Relaxed structures: R-3m TlSbTe2(0001) on Pnnm RuP2(010)

6 cells of TlSbTe2(0001) on 7 of RuP2(010), with [1-100] along [10-2]; the film is strained by +1.2% and −0.8% in the plane and −0.3% along its normal. The learned potential PET-MAD placed the film on the substrate, for up to three pairs of terminations. DFT then relaxed up to 6 Å on each side of the interface, with the rest of the substrate held and the rest of the film rigid, and the same atoms of each slab alone.

The interface (112 P, 56 Ru, 18 Sb, 36 Te and 18 Tl atoms), relaxed in r2SCAN+rVV10:
240
Lattice="-5.7778 5.1046 0 -8.6668 -10.2093 0 0 0 60.48" pbc="T T F"
P -11.556 -5.914 6.987
P -8.667 -5.914 6.987
P -5.778 -5.914 6.987
P -8.667 -0.809 6.987
P -5.778 -0.809 6.987
P -2.889 -0.809 6.987
P -5.778 4.296 6.987
Ru -10.113 -7.621 7.785
Ru -7.225 -7.621 7.785
Ru -10.113 -2.517 7.785
Ru -7.225 -2.517 7.785
Ru -4.336 -2.517 7.785
Ru -7.225 2.588 7.785
Ru -4.335 2.588 7.785
P -8.667 -9.352 8.438
P -11.556 -4.248 8.438
P -8.667 -4.248 8.438
P -5.778 -4.248 8.438
P -8.667 0.857 8.438
P -5.778 0.857 8.438
P -2.889 0.857 8.438
P -10.11 -6.821 9.877
P -7.221 -6.821 9.877
P -10.11 -1.716 9.877
P -7.221 -1.716 9.877
P -4.332 -1.716 9.877
P -7.221 3.389 9.877
P -4.332 3.389 9.877
Ru -8.665 -10.207 10.649
Ru -11.554 -5.102 10.649
Ru -8.665 -5.102 10.649
Ru -5.776 -5.102 10.649
Ru -8.665 0.003 10.649
Ru -5.776 0.003 10.649
Ru -2.888 0.003 10.649
P -10.109 -8.493 11.365
P -7.22 -8.493 11.365
P -10.109 -3.389 11.365
P -7.22 -3.389 11.365
P -4.331 -3.389 11.365
P -7.22 1.716 11.365
P -4.331 1.716 11.365
P -11.556 -5.933 12.832
P -8.667 -5.933 12.832
P -5.778 -5.933 12.832
P -8.667 -0.828 12.832
P -5.778 -0.828 12.832
P -2.889 -0.828 12.832
P -5.778 4.277 12.832
Ru -10.111 -7.657 13.576
Ru -7.222 -7.657 13.576
Ru -10.111 -2.552 13.576
Ru -7.222 -2.552 13.576
Ru -4.333 -2.552 13.576
Ru -7.222 2.552 13.576
Ru -4.333 2.552 13.576
P -8.667 -9.381 14.32
P -11.556 -4.277 14.32
P -8.667 -4.277 14.32
P -5.778 -4.277 14.32
P -8.667 0.828 14.32
P -5.778 0.828 14.32
P -2.889 0.828 14.32
P -10.111 -6.829 15.777
P -7.222 -6.829 15.777
P -10.111 -1.724 15.777
P -7.222 -1.724 15.777
P -4.333 -1.724 15.777
P -7.222 3.38 15.777
P -4.333 3.38 15.777
Ru -11.556 -5.105 16.521
Ru -8.667 -5.105 16.521
Ru -5.778 -5.105 16.521
Ru -8.667 0 16.521
Ru -5.778 0 16.521
Ru -2.889 0 16.521
Ru 0 0 16.521
P -10.111 -8.485 17.266
P -7.222 -8.485 17.266
P -10.111 -3.38 17.266
P -7.222 -3.38 17.266
P -4.333 -3.38 17.266
P -7.222 1.724 17.266
P -4.333 1.724 17.266
P -11.556 -5.933 18.723
P -8.667 -5.933 18.723
P -5.778 -5.933 18.723
P -8.667 -0.828 18.723
P -5.778 -0.828 18.723
P -2.889 -0.828 18.723
P -5.778 4.277 18.723
Ru -10.111 -7.657 19.467
Ru -7.222 -7.657 19.467
Ru -10.111 -2.552 19.467
Ru -7.222 -2.552 19.467
Ru -4.333 -2.552 19.467
Ru -7.222 2.552 19.467
Ru -4.333 2.552 19.467
P -8.667 -9.381 20.212
P -11.556 -4.277 20.212
P -8.667 -4.277 20.212
P -5.778 -4.277 20.212
P -8.667 0.828 20.212
P -5.778 0.828 20.212
P -2.889 0.828 20.212
P -10.111 -6.829 21.669
P -7.222 -6.829 21.669
P -10.111 -1.724 21.669
P -7.222 -1.724 21.669
P -4.333 -1.724 21.669
P -7.222 3.38 21.669
P -4.333 3.38 21.669
Ru -11.556 -5.105 22.413
Ru -8.667 -5.105 22.413
Ru -5.778 -5.105 22.413
Ru -8.667 0 22.413
Ru -5.778 0 22.413
Ru -2.889 0 22.413
Ru 0 0 22.413
P -10.111 -8.485 23.157
P -7.222 -8.485 23.157
P -10.111 -3.38 23.157
P -7.222 -3.38 23.157
P -4.333 -3.38 23.157
P -7.222 1.724 23.157
P -4.333 1.724 23.157
P -11.556 -5.94 24.611
P -8.666 -5.947 24.612
P -5.774 -5.939 24.612
P -8.661 -0.846 24.617
P -5.773 -0.844 24.621
P -2.886 -0.844 24.613
P -5.777 4.255 24.609
Ru -10.115 -7.652 25.343
Ru -7.216 -7.654 25.343
Ru -10.111 -2.551 25.348
Ru -7.212 -2.556 25.355
Ru -4.328 -2.558 25.358
Ru -7.219 2.545 25.352
Ru -4.326 2.549 25.351
P -8.662 -9.382 26.093
P -11.55 -4.266 26.102
P -8.661 -4.273 26.105
P -5.77 -4.276 26.118
P -8.661 0.823 26.114
P -5.766 0.827 26.121
P -2.883 0.83 26.104
P -10.101 -6.799 27.539
P -7.219 -6.812 27.54
P -7.216 3.383 27.549
P -10.103 -1.715 27.557
P -7.207 -1.732 27.578
P -4.32 -1.728 27.582
P -4.314 3.389 27.559
Ru -8.663 -10.164 28.165
Ru -5.772 -5.069 28.226
Ru -11.558 -5.03 28.224
Ru -8.655 -5.037 28.182
Ru -8.651 0.051 28.192
Ru -5.762 0.053 28.206
Ru -2.864 0.052 28.219
P -10.065 -8.438 29.037
P -7.269 -8.441 29.039
P -7.21 1.734 29.047
P -4.323 -3.366 29.102
P -10.072 -3.338 29.07
P -7.204 -3.342 29.127
P -4.316 1.754 29.077
Tl -11.554 -6.204 30.73
Tl -2.536 -1.07 30.75
Tl -5.8 -6.364 30.773
Te -5.027 -1.175 32.508
Te -7.802 -4.53 32.616
Te -9.104 -0.249 32.564
Te -6.152 3.195 32.67
Te -12.042 -3.532 32.754
Te -10.565 -7.917 32.851
Sb -5.304 -3.619 34.167
Sb -9.662 -2.643 34.335
Sb -6.693 0.523 34.337
Sb -8.116 -6.855 34.383
Sb -2.228 -0.443 34.512
Sb -12.385 -6.325 34.608
Te -5.743 -6.108 36.132
Te -2.904 -2.821 36.079
Te -7.155 -1.872 36.077
Te -4.337 1.449 36.14
Te -8.715 -9.626 36.169
Te -10.101 -5.249 36.167
Tl -10.561 -7.846 38.303
Tl -7.672 -4.442 38.303
Tl -12.006 -3.592 38.303
Tl -4.784 -1.039 38.303
Tl -9.117 -0.189 38.303
Tl -6.228 3.215 38.303
Te -8.159 -7.003 40.455
Te -12.493 -6.152 40.455
Te -5.271 -3.6 40.455
Te -9.604 -2.749 40.455
Te -2.382 -0.197 40.455
Te -6.715 0.654 40.455
Sb -8.635 -9.547 42.168
Sb -5.746 -6.144 42.168
Sb -10.08 -5.293 42.168
Sb -2.857 -2.741 42.168
Sb -7.191 -1.89 42.168
Sb -4.302 1.513 42.168
Te -10.556 -7.839 43.876
Te -7.667 -4.436 43.876
Te -12 -3.585 43.876
Te -4.778 -1.033 43.876
Te -9.111 -0.182 43.876
Te -6.222 3.221 43.876
Tl -8.154 -6.995 46.035
Tl -12.487 -6.144 46.035
Tl -5.265 -3.592 46.035
Tl -9.598 -2.741 46.035
Tl -2.376 -0.189 46.035
Tl -6.709 0.662 46.035
Te -8.641 -9.555 48.187
Te -5.752 -6.152 48.187
Te -10.085 -5.301 48.187
Te -2.863 -2.749 48.187
Te -7.197 -1.898 48.187
Te -4.308 1.505 48.187
Sb -10.513 -7.891 49.764
Sb -7.624 -4.488 49.764
Sb -4.736 -1.085 49.764
Sb -11.98 -3.607 50.103
Sb -9.091 -0.204 50.103
Sb -6.202 3.2 50.103
Te -8.153 -6.966 51.65
Te -12.461 -6.122 51.702
Te -5.264 -3.563 51.65
Te -9.572 -2.719 51.702
Te -2.375 -0.16 51.65
Te -6.683 0.685 51.702
Tl -8.626 -9.495 53.599
Tl -5.737 -6.092 53.599
Tl -2.848 -2.689 53.599

The strained slab of R-3m TlSbTe2(0001) alone (18 Sb, 36 Te and 18 Tl atoms), relaxed in r2SCAN+rVV10:
72
Lattice="-5.7778 5.1046 0 -8.6668 -10.2093 0 0 0 36" pbc="T T F"
Tl -8.608 -9.686 6.62
Tl -5.72 -6.283 6.619
Tl -2.83 -2.88 6.62
Te -10.547 -7.98 8.492
Te -7.659 -4.576 8.492
Te -11.94 -3.734 8.53
Te -4.769 -1.173 8.492
Te -9.052 -0.331 8.529
Te -6.162 3.072 8.53
Sb -8.121 -7.103 10.097
Sb -5.232 -3.7 10.097
Sb -2.343 -0.297 10.097
Sb -12.479 -6.217 10.388
Sb -9.59 -2.814 10.388
Sb -6.701 0.589 10.388
Te -8.604 -9.646 11.962
Te -5.715 -6.243 11.962
Te -10.021 -5.388 11.961
Te -2.826 -2.84 11.962
Te -7.133 -1.985 11.962
Te -4.244 1.418 11.961
Tl -10.491 -7.913 14.163
Tl -7.602 -4.51 14.163
Tl -11.935 -3.659 14.163
Tl -4.713 -1.107 14.163
Tl -9.047 -0.256 14.163
Tl -6.158 3.147 14.163
Te -8.089 -7.071 16.316
Te -12.423 -6.22 16.316
Te -5.2 -3.667 16.316
Te -9.534 -2.817 16.316
Te -2.311 -0.264 16.316
Te -6.645 0.586 16.316
Sb -8.565 -9.615 18.028
Sb -5.676 -6.212 18.028
Sb -10.009 -5.361 18.028
Sb -2.787 -2.809 18.028
Sb -7.12 -1.958 18.028
Sb -4.231 1.445 18.028
Te -10.486 -7.907 19.737
Te -7.597 -4.503 19.737
Te -11.93 -3.653 19.737
Te -4.708 -1.1 19.737
Te -9.041 -0.25 19.737
Te -6.152 3.153 19.737
Tl -8.084 -7.062 21.896
Tl -12.417 -6.212 21.896
Tl -5.195 -3.659 21.896
Tl -9.528 -2.809 21.896
Tl -2.306 -0.256 21.896
Tl -6.639 0.594 21.896
Te -8.571 -9.623 24.048
Te -5.682 -6.22 24.048
Te -10.015 -5.369 24.048
Te -2.793 -2.817 24.048
Te -7.126 -1.966 24.048
Te -4.237 1.437 24.048
Sb -10.443 -7.959 25.625
Sb -7.554 -4.556 25.625
Sb -4.665 -1.153 25.625
Sb -11.91 -3.674 25.964
Sb -9.021 -0.271 25.964
Sb -6.132 3.132 25.964
Te -8.083 -7.034 27.511
Te -5.194 -3.631 27.511
Te -2.305 -0.227 27.511
Te -12.391 -6.189 27.563
Te -9.502 -2.786 27.563
Te -6.613 0.617 27.563
Tl -8.556 -9.562 29.46
Tl -5.667 -6.159 29.46
Tl -2.778 -2.756 29.46
